Relaxed structures: amorphous Ta90Al10 oxide

A learned potential made each cell by melting and quenching, and DFT then relaxed it at 0 K.

A cell of the glass, with its volume free (Al3O72Ta27), relaxed in r2SCAN+rVV10:
102
Lattice="11.1519 0 0 0 11.1519 0 0 0 11.1519" pbc="T T T"
O 6.861 10.011 0.128
Ta 8.334 3.351 0.404
O 0.943 5.517 0.355
O 9.285 1.672 0.545
O 6.421 7.407 0.524
O 9.115 7.619 0.521
Ta 10.76 0.529 0.602
Ta 1.733 7.44 0.956
O 9.947 10.09 0.978
Ta 4.746 6.346 1.074
O 4.723 4.469 1.425
O 0.397 3.442 1.524
O 9.279 5.014 1.486
Ta 7.955 6.614 1.631
O 2.061 9.132 1.715
Ta 6.342 9.357 1.767
O 7.447 3.317 2.015
Ta 11.029 5.28 2.03
O 3.117 6.476 2.039
O 4.649 8.499 2.003
O 0.412 0.941 2.319
O 6.259 5.946 2.447
O 0.452 7.008 2.384
O 5.962 10.803 2.742
O 7.64 8.289 2.762
O 4.974 2.271 2.886
Ta 5.783 3.876 2.94
O 3.505 11.119 3.241
Ta 3.136 9.37 3.267
Ta 0.461 2.503 3.416
O 2.201 3.326 3.428
O 8.787 6.255 3.5
O 10.913 4.536 3.801
Al 4.982 0.786 3.921
O 10.113 8.569 4.055
O 9.751 2.464 4.198
O 7.334 4.106 4.425
O 4.624 4.507 4.433
O 1.585 9.544 4.371
O 6.65 1.263 4.555
O 4.008 8.28 4.618
Ta 9.042 4.561 4.757
Ta 8.446 7.924 4.792
O 7.861 9.795 4.976
Ta 3.168 3.565 5.067
O 0.93 2.068 5.21
O 3.911 1.765 5.287
O 5.141 10.539 5.329
O 10.54 11 5.305
Ta 0.095 9.189 5.445
O 6.61 7.599 5.545
O 1.995 4.895 5.801
Ta 7.061 0.113 5.884
O 8.818 6.104 5.913
O 1.053 7.512 5.916
Ta 10.276 1.55 6.006
Ta 5.187 8.748 6.018
O 9.742 3.614 6.419
O 9.528 8.343 6.457
O 8.547 1.017 6.633
O 5.887 1.431 7.079
Al 4.099 1.682 7.123
O 3.646 3.411 7.107
Ta 1.497 6.204 7.132
O 0.717 9.941 7.266
O 4.033 8.335 7.432
O 6.421 9.848 7.353
O 10.837 5.724 7.496
Al 9.454 6.902 7.534
O 2.712 0.817 7.749
O 11.06 1.439 7.745
O 3.247 5.686 8.021
O 6.086 4.502 8.349
Ta 9.897 4.066 8.371
Ta 1.162 0.074 8.475
O 8.435 2.852 8.518
O 8.588 5.515 8.502
O 1.727 7.511 8.511
Ta 6.628 2.174 8.741
O 0.68 3.893 8.748
Ta 4.117 4.289 8.858
O 6.948 7.623 8.859
O 4.706 2.388 9.036
O 9.997 7.633 9.032
Ta 3.237 8.481 9.224
O 6.85 0.468 9.298
Ta 6.767 9.679 9.319
O 8.647 9.71 9.423
Ta 6.833 5.905 9.483
O 2.398 10.069 9.539
O 4.968 9.146 9.718
O 11.044 10.695 10.002
O 2.826 3.911 10.263
O 5.025 5.638 10.256
O 10.004 3.875 10.373
Ta 10.024 8.833 10.425
O 6.857 2.864 10.594
Ta 1.001 3.636 10.614
O 0.909 1.743 10.659
O 0.671 8.244 10.819
O 3.316 7.378 10.876
O 7.637 5.298 11.091

A cell of the glass, with its volume free (Al3O72Ta27), relaxed in r2SCAN+rVV10:
102
Lattice="11.4514 0 0 0 11.4514 0 0 0 11.4514" pbc="T T T"
O 0.687 8.885 0.311
Ta 2.562 0.528 0.572
O 8.11 5.674 0.761
O 4.244 6.603 0.824
O 7.897 11.423 0.807
O 5.915 1.718 0.909
Ta 7.067 9.794 1.046
O 3.513 10.392 1.016
O 0.815 0.596 1.261
O 8.04 3.288 1.357
O 8.422 8.596 1.513
Ta 7.538 1.555 1.867
Ta 0.861 8.648 2.211
O 9.508 1.398 2.252
O 2.109 7.239 2.252
O 5.73 10.147 2.273
O 10.529 4.483 2.387
Ta 8.664 4.974 2.41
O 3.147 0.835 2.517
O 10.747 10.02 2.46
O 2.097 3.636 2.687
Ta 10.989 0.503 2.8
Ta 3.961 6.786 2.795
O 5.834 6.547 2.951
Ta 3.868 10.335 2.956
O 10.982 7.694 3.103
O 8.802 6.66 3.242
O 1.931 9.888 3.165
Ta 9.25 8.64 3.285
O 0.568 1.956 3.511
O 4.077 8.503 3.522
O 8.469 10.483 3.499
O 6.972 1.555 3.638
Ta 0.446 4.034 3.624
O 7.387 4.629 3.708
Ta 2.705 2.18 3.929
O 3.636 5.562 4.171
O 7.454 8.335 4.198
O 4.5 2.436 4.3
O 0.895 5.61 4.537
Ta 7.02 6.56 4.496
O 4.545 11.2 4.514
O 10.553 0.146 4.65
O 10.437 3.587 4.929
Ta 5.79 1.089 5.082
O 2.247 0.826 5.247
O 1.915 3.468 5.194
O 9.612 8.991 5.272
Ta 8.841 10.969 5.32
O 6.958 11.138 5.649
Ta 2.448 5.339 5.727
O 8.385 5.907 5.72
O 8.751 1.439 5.989
O 5.86 7.034 6.002
O 2.492 7.21 6.02
Ta 10.109 2.598 6.447
O 0.264 1.774 6.638
O 0.49 8.761 6.641
O 5.711 2.066 6.652
O 3.88 4.422 6.905
Ta 1.756 0.593 7.08
Ta 10.217 8.487 7.146
O 2.815 10.376 7.053
O 9.368 10.437 7.16
Al 5.408 3.625 7.4
O 6.851 4.607 7.424
Ta 2.362 8.588 7.354
O 1.546 4.978 7.454
O 10.244 6.675 7.499
Ta 8.499 5.625 7.578
O 9.855 4.038 7.78
O 7.854 7.48 7.831
Ta 5.912 7.748 7.796
O 2.685 1.924 7.946
O 3.994 7.892 7.961
O 6.091 9.563 8.029
O 0.477 11.169 8.276
O 10.01 1.706 8.597
Ta 2.536 3.835 8.569
Ta 9.802 11.292 8.919
O 4.653 3.274 9.014
O 10.446 9.18 8.966
O 1.6 8.511 9.081
Al 10.638 3.231 9.281
O 0.92 3.327 9.387
Al 6.415 10.55 9.428
O 8.04 11.16 9.388
O 8.184 5.447 9.513
O 5.675 6.722 9.476
O 5.391 0.483 9.75
O 3.081 5.123 9.934
O 7.19 2.642 10.118
Ta 0.635 9.821 10.115
O 2.025 11.065 10.419
Ta 5.352 2.151 10.51
O 10.633 11.04 10.598
O 9.78 3.638 10.712
Ta 4.677 5.736 10.701
O 6.351 9.467 10.84
Ta 8.022 4.226 10.874
O 3.485 1.993 11.247
O 5.761 4.348 11.244
